Relaxed crystal structures

KBaP (P-62m), relaxed in r2SCAN+rVV10:
{"group": "P-62m", "cell": {"a": 8.328, "c": 4.834}, "sites": [["K", "3f", 0.248, 0, 0], ["Ba", "3g", 0.593, 0, 0.5], ["P", "1b", 0, 0, 0.5], ["P", "2c", "1/3", "2/3", 0]]}

K3Ba3SbP2 (P-62m), relaxed in r2SCAN+rVV10:
{"group": "P-62m", "cell": {"a": 8.543, "c": 4.967}, "sites": [["K", "3f", 0.2615, 0, 0], ["Ba", "3g", 0.5775, 0, 0.5], ["Sb", "1b", 0, 0, 0.5], ["P", "2c", "1/3", "2/3", 0]]}

RbK2Ba3P3 (Amm2), relaxed in r2SCAN+rVV10:
{"group": "Amm2", "cell": {"a": 4.862, "b": 14.354, "c": 8.507}, "sites": [["Rb", "2a", 0, 0, 0.25], ["K", "4d", 0, 0.1241, 0.8752], ["Ba", "2b", 0.5, 0, 0.5977], ["Ba", "4e", 0.5, 0.2939, 0.6955], ["P", "2b", 0.5, 0, 0.9893], ["P", "4d", 0, 0.3301, 0.0095]]}

K3Ba3AsP2 (P-62m), relaxed in r2SCAN+rVV10:
{"group": "P-62m", "cell": {"a": 8.387, "c": 4.868}, "sites": [["K", "3f", 0.2514, 0, 0], ["Ba", "3g", 0.5883, 0, 0.5], ["As", "1b", 0, 0, 0.5], ["P", "2c", "1/3", "2/3", 0]]}

K3Ba3AsP2 (P-62m), relaxed in r2SCAN:
{"group": "P-62m", "cell": {"a": 8.446, "c": 4.893}, "sites": [["K", "3f", 0.2515, 0, 0], ["Ba", "3g", 0.5889, 0, 0.5], ["As", "1b", 0, 0, 0.5], ["P", "2c", "1/3", "2/3", 0]]}

K4Ba2Sb2O (I4/mmm), relaxed in r2SCAN:
{"group": "I4/mmm", "cell": {"a": 5.513, "c": 19.7}, "sites": [["O", "2a", 0, 0, 0], ["Ba", "4c", 0, 0.5, 0], ["K", "4e", 0, 0, 0.1315], ["K", "4d", 0, 0.5, 0.25], ["Sb", "4e", 0, 0, 0.3701]]}

K4Ba2As2O (I4/mmm), relaxed in r2SCAN+rVV10:
{"group": "I4/mmm", "cell": {"a": 5.357, "c": 18.284}, "sites": [["O", "2a", 0, 0, 0], ["Ba", "4c", 0, 0.5, 0], ["K", "4e", 0, 0, 0.1394], ["K", "4d", 0, 0.5, 0.25], ["As", "4e", 0, 0, 0.3685]]}

K4Sr2Sb2O (I4/mmm), relaxed in r2SCAN:
{"group": "I4/mmm", "cell": {"a": 5.3, "c": 19.56}, "sites": [["O", "2a", 0, 0, 0], ["Sr", "4c", 0, 0.5, 0], ["K", "4e", 0, 0, 0.1294], ["K", "4d", 0, 0.5, 0.25], ["Sb", "4e", 0, 0, 0.3755]]}

K4Ba2Bi2O (I4/mmm), relaxed in r2SCAN+rVV10:
{"group": "I4/mmm", "cell": {"a": 5.521, "c": 19.894}, "sites": [["O", "2a", 0, 0, 0], ["Ba", "4c", 0, 0.5, 0], ["K", "4e", 0, 0, 0.1304], ["K", "4d", 0, 0.5, 0.25], ["Bi", "4e", 0, 0, 0.3704]]}

K3Ba3AsP2 (Cmcm), relaxed in r2SCAN+rVV10:
{"group": "Cmcm", "cell": {"a": 16.754, "b": 9.678, "c": 6.988}, "sites": [["K", "4a", 0, 0, 0], ["K", "8e", 0.3337, 0, 0], ["Ba", "4c", 0, 0.6709, 0.25], ["Ba", "8g", 0.1687, 0.1646, 0.25], ["As", "4c", 0, 0.333, 0.25], ["P", "8g", 0.1669, 0.8337, 0.25]]}

K3Ba3AsP2 (Imm2), relaxed in r2SCAN+rVV10:
{"group": "Imm2", "cell": {"a": 5.409, "b": 16.224, "c": 7.651}, "sites": [["As", "2a", 0, 0, 0], ["P", "4d", 0, 0.3328, 0.0003], ["Ba", "2b", 0, 0.5, 0.2435], ["Ba", "4d", 0, 0.1689, 0.2535], ["K", "2b", 0, 0.5, 0.7523], ["K", "4d", 0, 0.1679, 0.7491]]}

KBaP (Pnma), relaxed in r2SCAN+rVV10:
{"group": "Pnma", "cell": {"a": 10.762, "b": 5.405, "c": 7.659}, "sites": [["K", "4c", 0.396, 0.25, 0.5222], ["Ba", "4c", 0.3594, 0.25, 0.0195], ["P", "4c", 0.1268, 0.25, 0.2843]]}
